Relaxed structures: P-62m CaAgP(10-10) on F-43m InP(111)A

2 cells of CaAgP(10-10) on 4 of InP(111)A, with [1-21-3] along [10-1]; the film is strained by +2.9% and −0.3% in the plane and −0.8% along its normal. The learned potential PET-MAD placed the film on the substrate, for up to three pairs of terminations. DFT then relaxed up to 6 Å on each side of the interface, with the rest of the substrate held and the rest of the film rigid, and the same atoms of each slab alone.

The interface (24 Ag, 24 Ca, 28 In and 52 P atoms), relaxed in r2SCAN+rVV10:
128
Lattice="8.3241 0 0 4.162 7.2089 0 0 0 60.48" pbc="T T F"
In 2.091 1.188 7.029
P 10.403 6.006 8.107
P 4.054 2.339 8.324
P 8.445 2.329 8.315
P 6.247 6.134 8.327
In 6.249 3.601 8.84
In 10.407 3.769 9.251
In 8.472 7.128 9.255
In 12.339 7.119 9.251
P 6.243 3.603 11.535
P 2.084 3.61 11.78
P 4.159 7.205 11.779
P 8.328 7.207 11.781
In 2.081 1.202 12.548
In 6.243 1.202 12.548
In 4.162 4.806 12.548
In 8.324 4.806 12.548
P 2.081 1.202 15.097
P 6.243 1.202 15.097
P 4.162 4.806 15.097
P 8.324 4.806 15.097
In 4.162 2.403 15.947
In 8.324 2.403 15.947
In 6.243 6.007 15.947
In 10.405 6.007 15.947
P 4.162 2.403 18.495
P 8.324 2.403 18.495
P 6.243 6.007 18.495
P 10.405 6.007 18.495
In 0 0 19.345
In 4.162 0 19.345
In 2.081 3.604 19.345
In 6.243 3.604 19.345
P 0 0 21.894
P 4.162 0 21.894
P 2.081 3.604 21.894
P 6.243 3.604 21.894
In 2.081 1.202 22.743
In 6.243 1.202 22.743
In 4.162 4.806 22.743
In 8.324 4.806 22.743
P 2.083 1.202 25.305
P 6.221 1.171 25.276
P 4.127 4.8 25.276
P 8.327 4.806 25.333
In 4.172 2.407 26.118
In 8.29 2.362 26.118
In 6.192 5.997 26.118
In 10.418 6.012 26.235
P 8.477 2.226 28.7
P 4.31 2.487 28.687
P 6.164 6.237 28.7
P 10.804 6.235 28.741
In 6.529 3.774 28.831
In 10.425 3.775 29.236
In 8.485 7.138 29.235
Ag 7.864 2.071 31.111
Ag 5.735 5.763 31.112
Ca 10.826 6.242 31.706
Ca 4.546 2.616 31.753
P 10.111 3.42 31.77
P 8.025 7.033 31.77
Ca 1.624 0.929 33.108
Ca 7.856 4.526 33.081
P 7.013 1.64 33.427
P 4.935 5.239 33.426
Ag 4.794 0.336 34.063
Ag 2.695 3.972 34.063
Ag 8.564 2.535 35.506
Ca 5.436 3.129 35.467
Ag 6.487 6.133 35.506
Ca 11.683 6.736 35.467
P 2.892 1.66 35.557
P 9.131 5.262 35.558
Ag 4.695 0.296 37.003
Ag 2.614 3.901 37.003
P 7.039 1.653 37.501
P 4.958 5.258 37.501
Ca 1.585 0.902 37.976
Ca 7.828 4.506 37.976
Ca 4.706 2.703 39.031
Ca 10.949 6.308 39.031
P 10.159 3.458 39.508
P 8.078 7.063 39.508
Ag 7.818 2.102 40.002
Ag 5.737 5.706 40.002
Ag 5.467 0.745 41.512
Ca 2.323 1.342 41.515
P 6.009 3.459 41.513
Ag 3.386 4.35 41.512
Ca 8.566 4.946 41.515
P 12.252 7.063 41.513
Ag 7.817 2.099 43.023
Ag 5.736 5.703 43.023
P 10.161 3.455 43.521
P 8.08 7.06 43.521
Ca 4.706 2.704 43.997
Ca 10.949 6.309 43.997
Ca 1.584 0.901 45.052
Ca 7.827 4.505 45.052
P 7.038 1.656 45.528
P 4.957 5.261 45.528
Ag 4.697 0.299 46.022
Ag 2.616 3.904 46.022
P 2.887 1.656 47.533
Ag 8.588 2.547 47.532
Ca 5.444 3.144 47.536
P 9.13 5.261 47.533
Ag 6.507 6.152 47.532
Ca 11.688 6.749 47.536
Ag 4.695 0.296 49.044
Ag 2.614 3.901 49.044
P 7.04 1.66 49.504
P 4.959 5.265 49.504
Ca 1.56 0.893 50.012
Ca 7.803 4.498 50.012
Ca 4.741 2.732 51.033
Ca 10.984 6.337 51.033
P 10.152 3.453 51.652
P 8.071 7.058 51.652
Ag 7.832 2.112 52.021
Ag 5.751 5.717 52.021
Ag 5.676 0.865 53.339
Ag 3.595 4.47 53.339
Ca 2.227 1.279 53.483
P 6.034 3.474 53.481
Ca 8.47 4.884 53.483
P 12.277 7.079 53.481

The strained slab of P-62m CaAgP(10-10) alone (24 Ag, 24 Ca and 24 P atoms), relaxed in r2SCAN+rVV10:
72
Lattice="8.3241 0 0 4.162 7.2089 0 0 0 35.84" pbc="T T F"
Ag 8.112 2.269 6.811
Ag 6.032 5.872 6.811
P 10.237 3.495 7.087
P 8.157 7.099 7.087
Ca 4.599 2.643 7.307
Ca 10.842 6.247 7.308
Ca 1.719 0.98 8.599
Ca 7.963 4.584 8.6
P 6.993 1.621 8.954
P 4.912 5.226 8.954
Ag 4.732 0.318 9.534
Ag 2.651 3.922 9.534
Ag 8.557 2.523 11.035
Ca 5.431 3.123 10.981
Ag 6.475 6.129 11.035
Ca 11.675 6.728 10.981
P 2.891 1.655 11.079
P 9.134 5.26 11.079
Ag 4.681 0.284 12.52
Ag 2.6 3.888 12.52
P 7.025 1.641 13.018
P 4.944 5.245 13.018
Ca 1.57 0.89 13.493
Ca 7.813 4.494 13.493
Ca 4.692 2.691 14.548
Ca 10.935 6.295 14.548
P 10.145 3.446 15.025
P 8.064 7.051 15.025
Ag 7.804 2.089 15.518
Ag 5.723 5.694 15.518
Ag 5.452 0.733 17.029
Ca 2.309 1.33 17.032
P 5.995 3.446 17.03
Ag 3.371 4.337 17.029
Ca 8.552 4.934 17.032
P 12.238 7.051 17.03
Ag 7.803 2.086 18.541
Ag 5.722 5.691 18.541
P 10.147 3.443 19.038
P 8.066 7.048 19.038
Ca 4.692 2.692 19.514
Ca 10.935 6.296 19.514
Ca 1.57 0.888 20.569
Ca 7.813 4.493 20.569
P 7.023 1.644 21.045
P 4.942 5.248 21.045
Ag 4.682 0.287 21.539
Ag 2.601 3.891 21.539
Ag 8.574 2.535 23.049
Ag 6.493 6.139 23.049
P 2.873 1.644 23.05
Ca 5.43 3.132 23.052
P 9.116 5.248 23.05
Ca 11.673 6.736 23.052
Ag 4.681 0.284 24.561
Ag 2.6 3.888 24.561
P 7.026 1.648 25.021
P 4.945 5.252 25.021
Ca 1.545 0.881 25.529
Ca 7.788 4.486 25.529
Ca 4.727 2.72 26.55
Ca 10.97 6.324 26.55
P 10.138 3.441 27.169
P 8.057 7.045 27.169
Ag 7.818 2.1 27.538
Ag 5.737 5.704 27.538
Ag 5.662 0.853 28.856
Ag 3.581 4.457 28.856
Ca 2.213 1.267 29
P 6.019 3.462 28.998
Ca 8.456 4.871 29
P 12.262 7.066 28.998

The interface (24 Ag, 24 Ca, 28 In and 52 P atoms), relaxed in r2SCAN+rVV10:
128
Lattice="8.3241 0 0 4.162 7.2089 0 0 0 60.48" pbc="T T F"
P 4.209 2.432 7.058
P 8.28 2.431 7.055
P 6.242 5.951 7.054
In 3.786 0.215 8.148
In 6.245 3.604 8.13
In 0.385 0.223 8.155
In 2.081 3.165 8.154
P 6.245 3.603 10.692
P 10.407 3.626 10.665
P 8.344 7.197 10.664
P 12.468 7.197 10.665
In 2.082 1.201 11.53
In 6.243 1.217 11.515
In 4.178 4.798 11.515
In 8.311 4.798 11.515
P 2.081 1.202 14.071
P 6.243 1.202 14.071
P 4.162 4.806 14.071
P 8.324 4.806 14.071
In 4.162 2.403 14.921
In 8.324 2.403 14.921
In 6.243 6.007 14.921
In 10.405 6.007 14.921
P 4.162 2.403 17.469
P 8.324 2.403 17.469
P 6.243 6.007 17.469
P 10.405 6.007 17.469
In 0 0 18.319
In 4.162 0 18.319
In 2.081 3.604 18.319
In 6.243 3.604 18.319
P 0 0 20.868
P 4.162 0 20.868
P 2.081 3.604 20.868
P 6.243 3.604 20.868
In 2.081 1.202 21.717
In 6.243 1.202 21.717
In 4.162 4.806 21.717
In 8.324 4.806 21.717
P 2.081 1.202 24.266
P 6.243 1.202 24.266
P 4.162 4.806 24.266
P 8.324 4.806 24.266
In 8.337 2.411 25.029
In 10.404 5.991 25.028
In 4.156 2.405 25.204
In 6.238 6.01 25.187
P 8.416 2.483 27.526
P 10.379 5.878 27.524
P 4.276 2.34 27.84
P 6.188 6.042 27.813
In 8.14 0.099 28.293
In 2.134 3.566 28.605
In 6.422 3.577 28.675
In 8.442 7.068 28.67
P 6.964 0.787 30.521
Ca 4.427 2.257 31.11
Ca 6.513 5.85 31.055
Ag 7.589 3.1 31.238
P 10.092 3.802 31.192
Ag 9.419 6.318 31.242
P 4.284 7.14 31.782
Ag 1.598 1.726 32.719
Ag 3.481 4.963 32.732
P 3.799 0.214 33.188
P 5.884 3.814 33.2
Ca 6.683 0.953 33.671
Ca 8.741 4.569 33.758
Ca 5.578 6.394 34.675
Ca 3.594 2.733 34.787
P 9.014 2.035 35.243
P 11.069 5.599 35.246
Ag 6.655 3.381 35.728
Ag 8.724 6.969 35.728
Ca 7.404 0.527 37.237
Ag 2.224 1.124 37.234
P 4.847 2.015 37.235
Ca 9.485 4.131 37.237
Ag 4.305 4.728 37.234
P 6.928 5.619 37.235
Ag 6.655 3.375 38.746
Ag 8.736 6.979 38.746
P 8.999 2.018 39.243
P 11.08 5.622 39.243
Ca 3.544 2.769 39.719
Ca 5.625 6.373 39.719
Ca 6.666 0.968 40.774
Ca 8.747 4.572 40.774
P 3.795 0.213 41.251
P 5.876 3.817 41.251
Ag 1.454 1.569 41.744
Ag 3.535 5.174 41.744
P 7.969 0.212 43.256
Ca 4.283 2.329 43.258
Ag 7.426 2.926 43.254
P 10.05 3.817 43.256
Ca 6.364 5.934 43.258
Ag 9.508 6.53 43.254
Ag 1.453 1.573 44.766
Ag 3.534 5.177 44.766
P 3.797 0.216 45.264
P 5.878 3.82 45.264
Ca 6.666 0.967 45.739
Ca 8.747 4.571 45.739
Ca 3.544 2.77 46.794
Ca 5.625 6.375 46.794
P 8.998 2.015 47.271
P 11.079 5.619 47.271
Ag 6.656 3.372 47.764
Ag 8.738 6.976 47.764
P 4.874 2 49.191
P 6.955 5.604 49.191
Ca 7.403 0.535 49.299
Ag 2.223 1.128 49.254
Ca 9.485 4.14 49.299
Ag 4.304 4.732 49.254
Ag 6.681 3.356 50.742
Ag 8.762 6.961 50.742
P 8.964 2.034 51.311
P 11.045 5.639 51.311
Ca 3.697 2.676 51.676
Ca 5.778 6.28 51.676
Ca 6.576 1.013 52.955
Ca 8.657 4.617 52.955
P 3.904 0.152 53.215
P 5.985 3.757 53.215
Ag 1.784 1.38 53.458
Ag 3.865 4.984 53.458

The strained slab of P-62m CaAgP(10-10) alone (24 Ag, 24 Ca and 24 P atoms), relaxed in r2SCAN+rVV10:
72
Lattice="8.3241 0 0 4.162 7.2089 0 0 0 35.84" pbc="T T F"
P 8.06 0.155 6.845
Ca 4.241 2.356 6.819
P 10.139 3.76 6.844
Ca 6.324 5.959 6.819
Ag 7.702 2.76 6.988
Ag 9.783 6.364 6.988
Ag 1.524 1.524 8.297
Ag 3.605 5.128 8.297
P 3.82 0.196 8.667
P 5.901 3.8 8.667
Ca 6.736 0.916 9.26
Ca 8.817 4.521 9.261
Ca 3.561 2.75 10.291
Ca 5.642 6.354 10.291
P 9.038 1.993 10.818
P 11.119 5.598 10.818
Ag 6.699 3.342 11.281
Ag 8.78 6.947 11.281
Ca 7.442 0.504 12.784
Ag 2.262 1.101 12.781
P 4.885 1.992 12.782
Ca 9.523 4.109 12.784
Ag 4.343 4.706 12.781
P 6.966 5.597 12.782
Ag 6.693 3.352 14.293
Ag 8.774 6.957 14.293
P 9.037 1.995 14.79
P 11.118 5.6 14.79
Ca 3.582 2.747 15.266
Ca 5.663 6.351 15.266
Ca 6.704 0.946 16.32
Ca 8.785 4.55 16.32
P 3.833 0.19 16.797
P 5.914 3.795 16.797
Ag 1.492 1.547 17.291
Ag 3.573 5.151 17.291
P 8.007 0.19 18.802
Ca 4.321 2.307 18.805
Ag 7.464 2.904 18.801
P 10.088 3.794 18.802
Ca 6.402 5.911 18.805
Ag 9.545 6.508 18.801
Ag 1.491 1.55 20.313
Ag 3.572 5.154 20.313
P 3.835 0.193 20.81
P 5.916 3.798 20.81
Ca 6.704 0.944 21.286
Ca 8.785 4.549 21.286
Ca 3.582 2.748 22.341
Ca 5.663 6.352 22.341
P 9.036 1.992 22.818
P 11.117 5.597 22.818
Ag 6.694 3.349 23.311
Ag 8.775 6.954 23.311
P 4.912 1.977 24.738
P 6.993 5.582 24.738
Ca 7.441 0.513 24.846
Ag 2.261 1.105 24.8
Ca 9.522 4.117 24.846
Ag 4.342 4.71 24.8
Ag 6.719 3.334 26.289
Ag 8.8 6.938 26.289
P 9.002 2.012 26.858
P 11.083 5.616 26.858
Ca 3.735 2.653 27.223
Ca 5.816 6.258 27.223
Ca 6.614 0.99 28.502
Ca 8.695 4.595 28.502
P 3.942 0.13 28.762
P 6.023 3.734 28.762
Ag 1.822 1.357 29.004
Ag 3.903 4.962 29.004

The interface (24 Ag, 24 Ca, 28 In and 52 P atoms), relaxed in r2SCAN+rVV10:
128
Lattice="8.3241 0 0 4.162 7.2089 0 0 0 60.48" pbc="T T F"
In 2.091 1.188 6.996
P 10.403 6.006 8.075
P 4.054 2.339 8.291
P 8.445 2.329 8.283
P 6.247 6.134 8.295
In 6.249 3.601 8.807
In 10.407 3.769 9.218
In 8.472 7.128 9.222
In 12.339 7.119 9.218
P 6.243 3.603 11.502
P 2.084 3.61 11.748
P 4.159 7.205 11.746
P 8.328 7.207 11.748
In 2.081 1.202 12.516
In 6.243 1.202 12.516
In 4.162 4.806 12.516
In 8.324 4.806 12.516
P 2.081 1.202 15.064
P 6.243 1.202 15.064
P 4.162 4.806 15.064
P 8.324 4.806 15.064
In 4.162 2.403 15.914
In 8.324 2.403 15.914
In 6.243 6.007 15.914
In 10.405 6.007 15.914
P 4.162 2.403 18.463
P 8.324 2.403 18.463
P 6.243 6.007 18.463
P 10.405 6.007 18.463
In 0 0 19.312
In 4.162 0 19.312
In 2.081 3.604 19.312
In 6.243 3.604 19.312
P 0 0 21.861
P 4.162 0 21.861
P 2.081 3.604 21.861
P 6.243 3.604 21.861
In 2.081 1.202 22.71
In 6.243 1.202 22.71
In 4.162 4.806 22.71
In 8.324 4.806 22.71
P 6.229 1.189 25.237
P 4.137 4.811 25.236
P 2.106 1.218 25.272
P 8.335 4.814 25.309
In 4.193 2.429 26.105
In 8.307 2.361 26.085
In 6.197 6.016 26.081
In 10.437 6.034 26.188
P 8.305 2.075 28.671
P 4.229 2.454 28.696
In 6.48 3.748 28.742
P 10.616 6.144 28.728
P 5.944 6.163 28.665
In 10.226 3.653 29.145
In 8.264 7.051 29.144
Ca 4.246 5.025 31.049
Ca 6.442 1.209 31.054
Ag 1.428 0.861 31.492
Ag 7.645 4.445 31.524
P 10.173 3.518 31.677
P 8.1 7.101 31.675
Ag 3.661 2.146 32.835
Ag 9.874 5.736 32.891
P 5.913 3.447 33.116
P 12.172 7.06 33.166
Ca 8.741 2.669 33.859
Ca 6.652 6.285 33.859
Ca 5.649 0.898 34.749
Ca 3.573 4.492 34.747
P 2.804 1.654 35.326
P 9.04 5.254 35.337
Ag 0.424 0.278 35.798
Ag 6.667 3.882 35.793
P 6.966 1.647 37.284
Ag 4.343 2.538 37.283
Ca 9.523 3.135 37.286
P 4.885 5.252 37.284
Ag 10.586 6.143 37.283
Ca 7.442 6.739 37.286
Ag 0.45 0.287 38.795
Ag 6.693 3.892 38.795
P 2.794 1.644 39.292
P 9.037 5.248 39.292
Ca 5.664 0.893 39.768
Ca 3.583 4.497 39.768
Ca 8.785 2.694 40.823
Ca 6.704 6.298 40.823
P 5.914 3.449 41.299
P 12.157 7.054 41.299
Ag 3.573 2.092 41.793
Ag 9.816 5.697 41.793
Ag 1.222 0.736 43.303
Ca 6.402 1.333 43.307
P 10.088 3.449 43.305
Ag 7.465 4.34 43.303
Ca 4.321 4.937 43.307
P 8.007 7.054 43.305
Ag 3.572 2.089 44.815
Ag 9.815 5.694 44.815
P 5.916 3.446 45.313
P 12.159 7.051 45.313
Ca 8.785 2.695 45.788
Ca 6.704 6.3 45.788
Ca 5.663 0.892 46.843
Ca 3.582 4.496 46.843
P 2.793 1.647 47.32
P 9.036 5.251 47.32
Ag 0.452 0.29 47.813
Ag 6.695 3.895 47.813
P 6.993 1.662 49.24
P 4.912 5.266 49.24
Ag 4.342 2.534 49.303
Ca 9.523 3.126 49.348
Ag 10.585 6.138 49.303
Ca 7.442 6.731 49.348
Ag 0.476 0.305 50.791
Ag 6.719 3.91 50.791
P 2.759 1.627 51.36
P 9.002 5.232 51.36
Ca 5.816 0.986 51.725
Ca 3.735 4.59 51.725
Ca 8.695 2.649 53.004
Ca 6.614 6.253 53.004
P 6.023 3.51 53.264
P 12.266 7.114 53.264
Ag 3.903 2.282 53.507
Ag 10.146 5.886 53.507
